Relaxed structures from a DFT study of P substituting for Si at the (113) twin boundary in C54 TiSi2

They can include metastable forms and reference structures, such as a clean host or a free molecule. Learned potentials proposed many of the starting structures, and made any amorphous part.

A periodic cell (PSi95Ti48), relaxed in r2SCAN with the first 20 atoms held:
144
Lattice="9.5151 0 0 3.6002 7.5218 0 0 0 28.5201" pbc="T T T"
Si 4.846 6.03 0.62
Si 9.604 6.03 0.62
Si 2.332 2.714 0.798
Si 7.089 2.714 0.798
Si 7.17 7.119 0.988
Si 11.927 7.119 0.988
Ti 4.736 3.611 1.325
Ti 9.494 3.611 1.325
Ti 1.089 0.76 1.959
Ti 5.847 0.76 1.959
Si 5.851 3.106 26.731
Si 10.609 3.106 26.731
Si 4.641 5.986 26.879
Si 9.398 5.986 26.879
Ti 3.598 1.864 27.319
Ti 8.355 1.864 27.319
Si 1.187 0.91 28.019
Si 5.945 0.91 28.019
Ti 2.397 4.916 28.019
Ti 7.155 4.916 28.019
Si 2.35 4.867 2.133
Si 7.107 4.867 2.134
Si 3.525 1.894 2.763
Si 8.282 1.894 2.763
Si 4.796 5.923 3.016
Si 9.554 5.923 3.016
Si 5.93 3.073 3.51
Si 10.687 3.073 3.51
Ti 7.144 7.051 3.671
Ti 11.901 7.052 3.671
Ti 3.535 4.161 4.307
Ti 8.292 4.161 4.307
Si 1.132 0.718 4.496
Si 5.889 0.718 4.496
Si 5.933 5.319 5.129
Si 10.691 5.32 5.128
Si 3.58 1.812 5.271
Si 8.338 1.812 5.271
Si 3.603 6.429 5.844
Si 8.36 6.428 5.845
Ti 5.943 2.953 6.052
Ti 10.7 2.953 6.051
Ti 2.356 0.054 6.634
Ti 7.114 0.054 6.634
Si 3.546 4.116 6.85
Si 8.303 4.114 6.852
Si 4.713 1.201 7.426
Si 9.47 1.203 7.427
Si 5.991 5.217 7.625
Si 10.745 5.217 7.622
Si 2.412 2.316 8.175
Si 7.168 2.317 8.18
Ti 3.586 6.371 8.389
Ti 8.343 6.371 8.391
Ti 4.768 3.454 8.993
Ti 9.526 3.456 8.998
Si 2.338 0.009 9.18
Si 7.095 0.01 9.179
Si 2.367 4.62 9.801
Si 7.126 4.622 9.81
Si 4.797 1.085 9.944
Si 9.559 1.087 9.946
Si 4.816 5.729 10.515
Si 9.574 5.73 10.515
Ti 2.373 2.268 10.708
Ti 7.129 2.272 10.716
Ti 7.161 6.83 11.331
Ti 11.919 6.833 11.323
Si 4.762 3.456 11.56
Si 9.517 3.465 11.566
Si 1.214 0.476 12.135
Si 5.962 0.472 12.122
Si 2.551 4.412 12.4
Si 7.284 4.417 12.474
Si 3.722 1.537 12.622
Si 8.489 1.546 12.624
Ti 4.784 5.652 13.05
Ti 9.56 5.651 13.055
Si 11.982 6.611 13.747
Ti 5.959 2.618 13.755
Ti 10.727 2.659 13.781
Si 7.208 6.596 13.765
Si 3.501 1.516 14.884
Si 8.255 1.494 14.883
P 10.71 4.852 15.024
Si 6.01 4.807 15.067
Si 1.183 0.395 15.238
Si 5.925 0.417 15.23
Ti 8.383 3.919 15.592
Ti 3.539 3.955 15.554
Ti 11.992 6.739 16.205
Ti 7.247 6.771 16.225
Si 10.742 2.64 16.413
Si 5.992 2.655 16.392
Si 4.804 5.624 17.019
Si 9.578 5.61 17.041
Si 3.549 1.6 17.284
Si 8.302 1.589 17.276
Si 2.423 4.435 17.801
Si 7.158 4.446 17.765
Ti 1.203 0.462 17.933
Ti 5.956 0.463 17.923
Ti 4.813 3.359 18.57
Ti 9.564 3.363 18.567
Si 7.219 6.801 18.755
Si 11.978 6.8 18.755
Si 2.412 2.202 19.392
Si 7.171 2.198 19.388
Si 4.77 5.711 19.529
Si 9.526 5.707 19.548
Si 4.751 1.09 20.105
Si 9.503 1.093 20.105
Ti 2.41 4.569 20.319
Ti 7.165 4.565 20.311
Ti 5.997 7.466 20.896
Ti 10.754 7.469 20.896
Si 4.809 3.406 21.113
Si 9.569 3.406 21.113
Si 3.644 6.321 21.687
Si 8.396 6.319 21.688
Si 2.366 2.304 21.887
Si 7.123 2.306 21.886
Si 5.945 5.207 22.439
Si 10.702 5.208 22.442
Ti 4.773 1.15 22.651
Ti 9.531 1.152 22.651
Ti 3.59 4.067 23.258
Ti 8.348 4.067 23.258
Si 6.024 7.515 23.441
Si 10.782 7.516 23.441
Si 5.993 2.901 24.067
Si 10.75 2.901 24.068
Si 3.567 6.435 24.205
Si 8.324 6.435 24.207
Si 3.545 1.799 24.781
Si 8.304 1.798 24.781
Ti 5.997 5.25 24.975
Ti 10.755 5.25 24.976
Ti 1.196 0.697 25.585
Ti 5.953 0.698 25.586
Si 3.614 4.06 25.829
Si 8.371 4.059 25.829
Si 7.152 7.056 26.371
Si 11.91 7.056 26.372

A periodic cell (PSi95Ti48), relaxed in r2SCAN with the first 20 atoms held:
144
Lattice="9.5151 0 0 3.6002 7.5218 0 0 0 28.5201" pbc="T T T"
Si 4.846 6.03 0.62
Si 9.604 6.03 0.62
Si 2.332 2.714 0.798
Si 7.089 2.714 0.798
Si 7.17 7.119 0.988
Si 11.927 7.119 0.988
Ti 4.736 3.611 1.325
Ti 9.494 3.611 1.325
Ti 1.089 0.76 1.959
Ti 5.847 0.76 1.959
Si 5.851 3.106 26.731
Si 10.609 3.106 26.731
Si 4.641 5.986 26.879
Si 9.398 5.986 26.879
Ti 3.598 1.864 27.319
Ti 8.355 1.864 27.319
Si 1.187 0.91 28.019
Si 5.945 0.91 28.019
Ti 2.397 4.916 28.019
Ti 7.155 4.916 28.019
Si 2.349 4.866 2.133
Si 7.105 4.867 2.133
Si 3.523 1.892 2.762
Si 8.281 1.892 2.759
Si 4.793 5.921 3.015
Si 9.55 5.921 3.015
Si 5.928 3.07 3.509
Si 10.686 3.071 3.508
Ti 7.14 7.05 3.67
Ti 11.897 7.05 3.669
Ti 3.532 4.158 4.306
Ti 8.29 4.158 4.305
Si 1.126 0.717 4.492
Si 5.883 0.715 4.496
Si 5.929 5.313 5.125
Si 10.686 5.316 5.126
Si 3.577 1.809 5.27
Si 8.329 1.808 5.266
Si 3.6 6.423 5.839
Si 8.357 6.423 5.842
Ti 10.696 2.95 6.048
Ti 5.937 2.947 6.051
Ti 2.351 0.049 6.625
Ti 7.107 0.046 6.633
Si 8.299 4.107 6.849
Si 3.538 4.109 6.852
Si 4.706 1.196 7.426
Si 9.464 1.194 7.401
Si 5.983 5.209 7.619
Si 10.738 5.207 7.621
Si 2.407 2.308 8.178
Si 7.163 2.307 8.176
Ti 3.569 6.368 8.383
Ti 8.336 6.364 8.385
Ti 4.762 3.443 8.996
Ti 9.516 3.443 8.997
Si 5.933 7.517 9.148
Si 10.673 7.519 9.184
Si 2.349 4.603 9.806
Si 7.126 4.615 9.802
Si 4.789 1.075 9.948
Si 9.532 1.07 9.912
Si 4.814 5.679 10.467
Si 9.56 5.719 10.511
Ti 2.346 2.24 10.733
Ti 7.114 2.259 10.71
Ti 7.118 6.845 11.33
Ti 11.935 6.82 11.326
Si 4.754 3.478 11.569
Si 9.473 3.465 11.567
P 1.159 0.507 12.059
Si 5.966 0.451 12.131
Si 7.254 4.429 12.449
Si 2.514 4.402 12.489
Si 8.445 1.533 12.627
Si 3.765 1.558 12.637
Ti 9.525 5.633 13.039
Ti 4.756 5.762 12.998
Ti 10.722 2.532 13.722
Ti 5.966 2.62 13.757
Si 7.234 6.603 13.774
Si 11.874 6.604 13.77
Si 3.491 1.477 14.889
Si 8.285 1.489 14.888
Si 10.774 4.784 15.039
Si 5.991 4.85 15.031
Si 5.949 0.41 15.241
Si 1.192 0.415 15.366
Ti 3.616 3.913 15.59
Ti 8.366 3.927 15.563
Ti 7.27 6.766 16.234
Ti 12.02 6.759 16.228
Si 6.002 2.675 16.386
Si 10.767 2.666 16.401
Si 4.835 5.631 17.029
Si 9.597 5.62 17.027
Si 3.568 1.604 17.282
Si 8.324 1.599 17.285
Si 2.428 4.457 17.777
Si 7.187 4.452 17.769
Ti 5.975 0.473 17.925
Ti 1.218 0.477 17.963
Ti 4.827 3.365 18.571
Ti 9.583 3.364 18.574
Si 7.23 6.807 18.765
Si 11.991 6.81 18.764
Si 2.432 2.212 19.396
Si 7.183 2.206 19.391
Si 4.78 5.712 19.538
Si 9.538 5.714 19.534
Si 4.762 1.097 20.107
Si 9.513 1.102 20.119
Ti 2.421 4.574 20.318
Ti 7.178 4.572 20.314
Ti 6.005 7.473 20.899
Ti 10.763 7.472 20.901
Si 4.819 3.411 21.116
Si 9.576 3.414 21.118
Si 3.65 6.325 21.692
Si 8.408 6.324 21.689
Si 2.375 2.309 21.89
Si 7.132 2.309 21.888
Si 5.954 5.21 22.441
Si 10.712 5.211 22.444
Ti 4.782 1.154 22.653
Ti 9.538 1.155 22.657
Ti 3.598 4.07 23.26
Ti 8.355 4.07 23.261
Si 6.03 7.517 23.443
Si 10.787 7.518 23.444
Si 5.998 2.904 24.069
Si 10.757 2.905 24.07
Si 3.572 6.436 24.207
Si 8.329 6.437 24.206
Si 3.551 1.8 24.782
Si 8.308 1.8 24.783
Ti 6 5.252 24.977
Ti 10.758 5.252 24.977
Ti 1.2 0.699 25.586
Ti 5.957 0.699 25.587
Si 3.615 4.06 25.83
Si 8.373 4.06 25.83
Si 7.154 7.057 26.373
Si 11.912 7.057 26.374

A periodic cell (PSi95Ti48), relaxed in r2SCAN with the first 20 atoms held:
144
Lattice="9.5151 0 0 3.6002 7.5218 0 0 0 28.5201" pbc="T T T"
Si 4.846 6.03 0.62
Si 9.604 6.03 0.62
Si 2.332 2.714 0.798
Si 7.089 2.714 0.798
Si 7.17 7.119 0.988
Si 11.927 7.119 0.988
Ti 4.736 3.611 1.325
Ti 9.494 3.611 1.325
Ti 1.089 0.76 1.959
Ti 5.847 0.76 1.959
Si 5.851 3.106 26.731
Si 10.609 3.106 26.731
Si 4.641 5.986 26.879
Si 9.398 5.986 26.879
Ti 3.598 1.864 27.319
Ti 8.355 1.864 27.319
Si 1.187 0.91 28.019
Si 5.945 0.91 28.019
Ti 2.397 4.916 28.019
Ti 7.155 4.916 28.019
Si 2.348 4.867 2.134
Si 7.105 4.867 2.134
Si 3.523 1.892 2.763
Si 8.28 1.893 2.764
Si 4.793 5.922 3.016
Si 9.55 5.922 3.016
Si 5.927 3.071 3.511
Si 10.685 3.072 3.51
Ti 7.139 7.05 3.672
Ti 11.897 7.051 3.671
Ti 3.531 4.16 4.307
Ti 8.288 4.16 4.308
Si 1.125 0.717 4.496
Si 5.883 0.716 4.497
Si 5.927 5.317 5.129
Si 10.685 5.318 5.129
Si 3.573 1.81 5.27
Si 8.331 1.809 5.271
Si 3.596 6.427 5.846
Si 8.354 6.426 5.847
Ti 5.935 2.95 6.053
Ti 10.692 2.951 6.051
Ti 2.348 0.051 6.634
Ti 7.106 0.052 6.638
Si 3.537 4.113 6.851
Si 8.294 4.113 6.854
Si 4.703 1.198 7.423
Si 9.46 1.199 7.426
Si 5.981 5.212 7.624
Si 10.738 5.214 7.624
Si 2.401 2.312 8.172
Si 7.157 2.313 8.181
Ti 3.575 6.367 8.392
Ti 8.333 6.369 8.393
Ti 4.754 3.455 9.002
Ti 9.515 3.454 9
Si 2.322 0.002 9.179
Si 7.084 0.003 9.19
Si 2.352 4.619 9.804
Si 7.112 4.622 9.809
Si 4.78 1.083 9.936
Si 9.533 1.079 9.943
Si 4.8 5.722 10.527
Si 9.56 5.723 10.523
Ti 2.357 2.263 10.699
Ti 7.111 2.271 10.714
Ti 7.156 6.819 11.322
Ti 11.902 6.814 11.37
Si 4.749 3.46 11.573
Si 9.516 3.463 11.569
Si 1.21 0.468 12.072
Si 5.914 0.475 12.086
Si 2.511 4.335 12.46
Si 7.272 4.409 12.479
Si 3.695 1.529 12.622
Si 8.477 1.557 12.616
Ti 4.708 5.677 13.07
Ti 9.555 5.671 13.064
P 11.918 6.49 13.733
Ti 5.963 2.588 13.756
Ti 10.711 2.557 13.758
Si 7.181 6.589 13.763
Si 3.519 1.466 14.885
Si 8.27 1.503 14.876
Si 6 4.812 15.048
Si 10.771 4.737 15.06
Si 1.203 0.403 15.32
Si 5.939 0.421 15.293
Ti 3.619 3.883 15.598
Ti 8.364 3.92 15.579
Ti 12.022 6.748 16.131
Ti 7.262 6.756 16.228
Si 10.765 2.63 16.407
Si 6.013 2.661 16.399
Si 4.821 5.628 17.019
Si 9.59 5.632 17.019
Si 3.562 1.596 17.284
Si 8.321 1.586 17.273
Si 2.424 4.454 17.768
Si 7.184 4.452 17.773
Ti 5.969 0.473 17.94
Ti 1.217 0.466 17.953
Ti 4.821 3.361 18.569
Ti 9.579 3.362 18.567
Si 11.988 6.806 18.733
Si 7.228 6.805 18.763
Si 2.425 2.208 19.394
Si 7.187 2.206 19.387
Si 4.774 5.713 19.53
Si 9.536 5.712 19.528
Si 4.756 1.096 20.111
Si 9.509 1.096 20.108
Ti 2.416 4.574 20.308
Ti 7.174 4.57 20.312
Ti 6.001 7.471 20.896
Ti 10.762 7.469 20.888
Si 4.814 3.41 21.113
Si 9.574 3.411 21.111
Si 3.647 6.323 21.684
Si 8.406 6.323 21.686
Si 2.372 2.308 21.886
Si 7.128 2.307 21.884
Si 5.951 5.21 22.439
Si 10.711 5.209 22.438
Ti 4.779 1.153 22.653
Ti 9.536 1.154 22.652
Ti 3.596 4.069 23.258
Ti 8.353 4.069 23.257
Si 6.028 7.517 23.441
Si 10.786 7.518 23.438
Si 5.997 2.903 24.066
Si 10.754 2.904 24.066
Si 3.57 6.437 24.204
Si 8.327 6.436 24.204
Si 3.549 1.799 24.782
Si 8.307 1.799 24.781
Ti 5.998 5.252 24.974
Ti 10.756 5.252 24.974
Ti 1.198 0.698 25.585
Ti 5.956 0.698 25.585
Si 3.614 4.061 25.829
Si 8.372 4.06 25.828
Si 7.153 7.056 26.372
Si 11.911 7.056 26.37

A periodic cell (PSi95Ti48), relaxed in r2SCAN with the first 20 atoms held:
144
Lattice="9.5151 0 0 3.6002 7.5218 0 0 0 28.5201" pbc="T T T"
Si 4.846 6.03 0.62
Si 9.604 6.03 0.62
Si 2.332 2.714 0.798
Si 7.089 2.714 0.798
Si 7.17 7.119 0.988
Si 11.927 7.119 0.988
Ti 4.736 3.611 1.325
Ti 9.494 3.611 1.325
Ti 1.089 0.76 1.959
Ti 5.847 0.76 1.959
Si 5.851 3.106 26.731
Si 10.609 3.106 26.731
Si 4.641 5.986 26.879
Si 9.398 5.986 26.879
Ti 3.598 1.864 27.319
Ti 8.355 1.864 27.319
Si 1.187 0.91 28.019
Si 5.945 0.91 28.019
Ti 2.397 4.916 28.019
Ti 7.155 4.916 28.019
Si 2.348 4.866 2.135
Si 7.106 4.866 2.134
Si 3.523 1.893 2.763
Si 8.281 1.892 2.763
Si 4.794 5.921 3.016
Si 9.552 5.921 3.016
Si 5.928 3.071 3.51
Si 10.686 3.07 3.512
Ti 7.141 7.05 3.671
Ti 11.899 7.05 3.673
Ti 3.532 4.158 4.309
Ti 8.289 4.159 4.306
Si 1.127 0.715 4.499
Si 5.885 0.717 4.496
Si 5.93 5.317 5.129
Si 10.686 5.315 5.129
Si 3.573 1.807 5.269
Si 8.334 1.81 5.271
Si 3.599 6.423 5.847
Si 8.357 6.425 5.843
Ti 5.937 2.95 6.051
Ti 10.697 2.948 6.057
Ti 2.35 0.05 6.642
Ti 7.109 0.05 6.633
Si 3.54 4.107 6.857
Si 8.297 4.112 6.85
Si 4.702 1.197 7.418
Si 9.464 1.196 7.425
Si 5.981 5.21 7.625
Si 10.742 5.21 7.624
Si 2.404 2.31 8.194
Si 7.163 2.314 8.177
Ti 3.579 6.364 8.391
Ti 8.335 6.363 8.386
Ti 4.759 3.448 9.006
Ti 9.514 3.453 8.995
Si 7.088 0 9.176
Si 5.933 7.521 9.192
Si 2.353 4.607 9.811
Si 7.115 4.618 9.804
Si 4.821 1.061 9.907
Si 9.543 1.085 9.934
Si 4.807 5.723 10.518
Si 9.563 5.716 10.509
Ti 7.109 2.269 10.716
Ti 2.386 2.244 10.757
Ti 11.915 6.824 11.317
Ti 7.157 6.859 11.358
Si 4.737 3.46 11.569
Si 9.512 3.453 11.561
Si 1.142 0.435 12.099
Si 5.96 0.457 12.102
Si 2.498 4.443 12.443
Si 7.289 4.385 12.458
P 3.73 1.515 12.628
Si 8.466 1.537 12.621
Ti 9.536 5.65 13.037
Ti 4.776 5.643 13.052
Ti 5.926 2.597 13.743
Ti 10.748 2.598 13.731
Si 7.209 6.484 13.784
Si 11.944 6.614 13.756
Si 3.504 1.488 14.85
Si 8.258 1.5 14.88
Si 10.782 4.813 15.048
Si 5.984 4.794 15.085
Si 1.197 0.406 15.244
Si 5.934 0.409 15.253
Ti 3.609 3.9 15.597
Ti 8.365 3.938 15.553
Ti 7.247 6.775 16.221
Ti 12.014 6.775 16.215
Si 6.004 2.652 16.392
Si 10.758 2.664 16.38
Si 4.813 5.635 17.031
Si 9.583 5.632 17.018
Si 3.548 1.614 17.272
Si 8.315 1.608 17.273
Si 2.416 4.459 17.772
Si 7.18 4.455 17.761
Ti 1.206 0.479 17.925
Ti 5.963 0.478 17.926
Ti 4.818 3.368 18.565
Ti 9.577 3.367 18.563
Si 7.22 6.814 18.754
Si 11.98 6.812 18.754
Si 2.423 2.208 19.385
Si 7.178 2.209 19.387
Si 4.774 5.716 19.534
Si 9.531 5.716 19.527
Si 4.751 1.099 20.104
Si 9.512 1.102 20.103
Ti 2.413 4.575 20.311
Ti 7.171 4.575 20.307
Ti 6 7.474 20.895
Ti 10.758 7.473 20.893
Si 4.814 3.412 21.11
Si 9.57 3.414 21.109
Si 3.644 6.326 21.686
Si 8.403 6.325 21.685
Si 2.368 2.311 21.884
Si 7.127 2.311 21.883
Si 5.95 5.211 22.437
Si 10.707 5.212 22.439
Ti 4.776 1.156 22.65
Ti 9.534 1.156 22.649
Ti 3.594 4.07 23.257
Ti 8.352 4.07 23.257
Si 6.026 7.519 23.439
Si 10.784 7.52 23.439
Si 5.996 2.904 24.066
Si 10.754 2.904 24.066
Si 3.569 6.438 24.203
Si 8.326 6.438 24.203
Si 3.548 1.8 24.78
Si 8.306 1.801 24.78
Ti 5.997 5.253 24.973
Ti 10.755 5.253 24.974
Ti 1.198 0.699 25.585
Ti 5.955 0.699 25.584
Si 3.614 4.061 25.828
Si 8.371 4.061 25.828
Si 7.153 7.057 26.371
Si 11.911 7.057 26.371

A periodic cell (PSi95Ti48), relaxed in r2SCAN with the first 20 atoms held:
144
Lattice="9.5151 0 0 3.6002 7.5218 0 0 0 28.5201" pbc="T T T"
Si 4.846 6.03 0.62
Si 9.604 6.03 0.62
Si 2.332 2.714 0.798
Si 7.089 2.714 0.798
Si 7.17 7.119 0.988
Si 11.927 7.119 0.988
Ti 4.736 3.611 1.325
Ti 9.494 3.611 1.325
Ti 1.089 0.76 1.959
Ti 5.847 0.76 1.959
Si 5.851 3.106 26.731
Si 10.609 3.106 26.731
Si 4.641 5.986 26.879
Si 9.398 5.986 26.879
Ti 3.598 1.864 27.319
Ti 8.355 1.864 27.319
Si 1.187 0.91 28.019
Si 5.945 0.91 28.019
Ti 2.397 4.916 28.019
Ti 7.155 4.916 28.019
Si 2.346 4.867 2.134
Si 7.104 4.867 2.134
Si 3.522 1.895 2.765
Si 8.28 1.896 2.764
Si 4.791 5.923 3.017
Si 9.548 5.923 3.016
Si 5.925 3.074 3.512
Si 10.682 3.074 3.512
Ti 7.137 7.053 3.672
Ti 11.895 7.053 3.671
Ti 3.528 4.163 4.309
Ti 8.286 4.164 4.31
Si 1.123 0.72 4.497
Si 5.881 0.72 4.498
Si 5.924 5.323 5.131
Si 10.682 5.323 5.131
Si 3.57 1.814 5.273
Si 8.327 1.814 5.273
Si 3.591 6.432 5.847
Si 8.349 6.433 5.848
Ti 5.93 2.956 6.054
Ti 10.687 2.956 6.053
Ti 2.343 0.058 6.638
Ti 7.1 0.058 6.64
Si 3.53 4.119 6.854
Si 8.288 4.119 6.855
Si 4.697 1.207 7.431
Si 9.455 1.208 7.43
Si 5.973 5.22 7.626
Si 10.731 5.22 7.628
Si 2.393 2.321 8.182
Si 7.152 2.321 8.184
Ti 3.566 6.376 8.393
Ti 8.325 6.376 8.395
Ti 4.748 3.462 9.001
Ti 9.507 3.461 9.003
Si 2.318 0.012 9.184
Si 7.074 0.012 9.188
Si 2.345 4.629 9.811
Si 7.104 4.628 9.811
Si 4.776 1.094 9.948
Si 9.531 1.092 9.948
Si 4.791 5.733 10.523
Si 9.551 5.732 10.527
Ti 2.345 2.28 10.718
Ti 7.103 2.275 10.722
Ti 7.146 6.84 11.33
Ti 11.901 6.831 11.335
Si 4.727 3.474 11.569
Si 9.488 3.469 11.576
Si 1.192 0.472 12.111
Si 5.948 0.477 12.136
Si 7.242 4.438 12.429
Si 2.491 4.422 12.482
Si 8.466 1.54 12.622
Si 3.702 1.552 12.623
Ti 4.748 5.666 13.062
Ti 9.502 5.664 13.065
Ti 5.955 2.638 13.752
Ti 10.701 2.603 13.765
Si 7.141 6.63 13.766
Si 11.904 6.631 13.77
Si 3.513 1.481 14.887
Si 8.289 1.517 14.889
Si 10.796 4.804 15.043
Si 5.952 0.421 15.138
Si 6.047 4.825 15.058
Si 1.175 0.378 15.237
Ti 3.627 3.904 15.592
Ti 8.405 3.928 15.675
Ti 7.348 6.734 16.237
Ti 12.003 6.75 16.24
Si 1.293 2.625 16.399
Si 6.009 2.642 16.385
Si 4.84 5.628 17.012
P 9.633 5.611 17.007
Si 3.574 1.576 17.28
Si 8.327 1.589 17.285
Si 2.466 4.431 17.782
Si 7.129 4.425 17.798
Ti 5.987 0.411 17.896
Ti 1.227 0.459 17.931
Ti 9.585 3.386 18.542
Ti 4.826 3.348 18.564
Si 7.224 6.792 18.774
Si 12.032 6.795 18.778
Si 2.436 2.196 19.391
Si 7.184 2.182 19.389
Si 4.791 5.701 19.534
Si 9.531 5.705 19.563
Si 4.766 1.085 20.095
Si 9.527 1.092 20.106
Ti 2.424 4.565 20.31
Ti 7.186 4.558 20.32
Ti 6.012 7.464 20.898
Ti 10.771 7.464 20.895
Si 4.825 3.4 21.112
Si 9.586 3.396 21.105
Si 3.656 6.317 21.688
Si 8.407 6.318 21.699
Si 2.377 2.304 21.885
Si 7.134 2.3 21.886
Si 5.958 5.204 22.442
Si 10.716 5.204 22.438
Ti 4.784 1.149 22.65
Ti 9.542 1.15 22.649
Ti 3.601 4.064 23.257
Ti 8.36 4.063 23.255
Si 6.033 7.513 23.443
Si 10.79 7.512 23.441
Si 6.002 2.899 24.069
Si 10.761 2.898 24.068
Si 3.575 6.433 24.205
Si 8.332 6.431 24.209
Si 3.553 1.797 24.78
Si 8.311 1.796 24.779
Ti 6.001 5.249 24.976
Ti 10.759 5.248 24.975
Ti 1.202 0.696 25.585
Ti 5.96 0.696 25.585
Si 3.616 4.059 25.828
Si 8.374 4.058 25.827
Si 7.155 7.056 26.373
Si 11.913 7.056 26.371

A periodic cell (PSi95Ti48), relaxed in r2SCAN with the first 20 atoms held:
144
Lattice="9.5151 0 0 3.6002 7.5218 0 0 0 28.5201" pbc="T T T"
Si 4.846 6.03 0.62
Si 9.604 6.03 0.62
Si 2.332 2.714 0.798
Si 7.089 2.714 0.798
Si 7.17 7.119 0.988
Si 11.927 7.119 0.988
Ti 4.736 3.611 1.325
Ti 9.494 3.611 1.325
Ti 1.089 0.76 1.959
Ti 5.847 0.76 1.959
Si 5.851 3.106 26.731
Si 10.609 3.106 26.731
Si 4.641 5.986 26.879
Si 9.398 5.986 26.879
Ti 3.598 1.864 27.319
Ti 8.355 1.864 27.319
Si 1.187 0.91 28.019
Si 5.945 0.91 28.019
Ti 2.397 4.916 28.019
Ti 7.155 4.916 28.019
Si 2.349 4.866 2.135
Si 7.107 4.866 2.135
Si 3.524 1.893 2.763
Si 8.282 1.893 2.763
Si 4.795 5.921 3.015
Si 9.552 5.92 3.017
Si 5.929 3.07 3.511
Si 10.686 3.071 3.512
Ti 7.142 7.05 3.673
Ti 11.9 7.05 3.672
Ti 3.533 4.158 4.308
Ti 8.291 4.158 4.312
Si 1.13 0.716 4.497
Si 5.886 0.716 4.497
Si 5.93 5.315 5.127
Si 10.687 5.315 5.131
Si 3.579 1.808 5.271
Si 8.334 1.808 5.27
Si 3.601 6.423 5.843
Si 8.357 6.425 5.846
Ti 10.701 2.947 6.055
Ti 5.942 2.95 6.055
Ti 7.109 0.05 6.635
Ti 2.353 0.053 6.638
Si 3.539 4.109 6.852
Si 8.306 4.108 6.865
Si 4.706 1.203 7.428
Si 9.463 1.197 7.417
Si 5.984 5.213 7.617
Si 10.741 5.203 7.63
Si 2.407 2.313 8.191
Si 7.164 2.314 8.183
Ti 3.581 6.365 8.386
Ti 8.337 6.369 8.388
Ti 4.764 3.451 8.995
Ti 9.516 3.436 9.051
Si 2.342 0.004 9.185
Si 7.093 0.011 9.177
Si 2.375 4.625 9.797
Si 7.086 4.629 9.789
Si 9.561 1.02 9.913
Si 4.795 1.081 9.948
Si 4.813 5.719 10.521
Si 9.583 5.743 10.491
Ti 2.315 2.29 10.737
Ti 7.145 2.279 10.719
Ti 7.171 6.809 11.326
Ti 11.912 6.81 11.329
P 9.448 3.435 11.582
Si 4.751 3.456 11.561
Si 1.21 0.452 12.134
Si 5.959 0.454 12.132
Si 2.598 4.406 12.54
Si 7.237 4.417 12.464
Si 3.725 1.523 12.606
Si 8.484 1.499 12.614
Ti 9.549 5.589 12.983
Ti 4.788 5.658 13.062
Ti 5.967 2.603 13.749
Ti 10.691 2.622 13.715
Si 7.243 6.578 13.766
Si 11.95 6.595 13.767
Si 3.491 1.495 14.869
Si 8.268 1.504 14.875
Si 6.018 4.808 15.065
Si 10.756 4.822 15.051
Si 1.185 0.396 15.222
Si 5.94 0.416 15.253
Ti 3.604 3.926 15.559
Ti 8.367 3.925 15.577
Ti 7.24 6.776 16.222
Ti 12.007 6.775 16.223
Si 5.993 2.663 16.389
Si 10.75 2.662 16.37
Si 4.814 5.636 17.021
Si 9.575 5.635 17.022
Si 3.549 1.614 17.265
Si 8.307 1.608 17.272
Si 2.414 4.456 17.759
Si 7.172 4.457 17.766
Ti 1.201 0.48 17.921
Ti 5.959 0.479 17.927
Ti 4.812 3.369 18.563
Ti 9.573 3.368 18.56
Si 7.216 6.814 18.753
Si 11.975 6.812 18.753
Si 2.418 2.209 19.383
Si 7.173 2.21 19.385
Si 4.77 5.718 19.527
Si 9.527 5.715 19.529
Si 4.748 1.101 20.103
Si 9.507 1.1 20.101
Ti 2.41 4.575 20.306
Ti 7.167 4.575 20.307
Ti 5.996 7.474 20.893
Ti 10.754 7.474 20.892
Si 4.809 3.414 21.109
Si 9.567 3.413 21.107
Si 3.642 6.325 21.683
Si 8.399 6.326 21.684
Si 2.366 2.312 21.881
Si 7.124 2.312 21.881
Si 5.947 5.212 22.437
Si 10.705 5.211 22.436
Ti 4.773 1.157 22.648
Ti 9.531 1.157 22.647
Ti 3.591 4.071 23.256
Ti 8.35 4.071 23.256
Si 6.024 7.52 23.438
Si 10.782 7.519 23.437
Si 5.994 2.904 24.065
Si 10.751 2.904 24.065
Si 3.567 6.439 24.202
Si 8.325 6.439 24.202
Si 3.546 1.801 24.78
Si 8.304 1.801 24.78
Ti 5.996 5.253 24.973
Ti 10.754 5.253 24.972
Ti 1.196 0.699 25.584
Ti 5.954 0.699 25.584
Si 3.613 4.061 25.827
Si 8.371 4.061 25.827
Si 7.153 7.057 26.37
Si 11.91 7.057 26.37
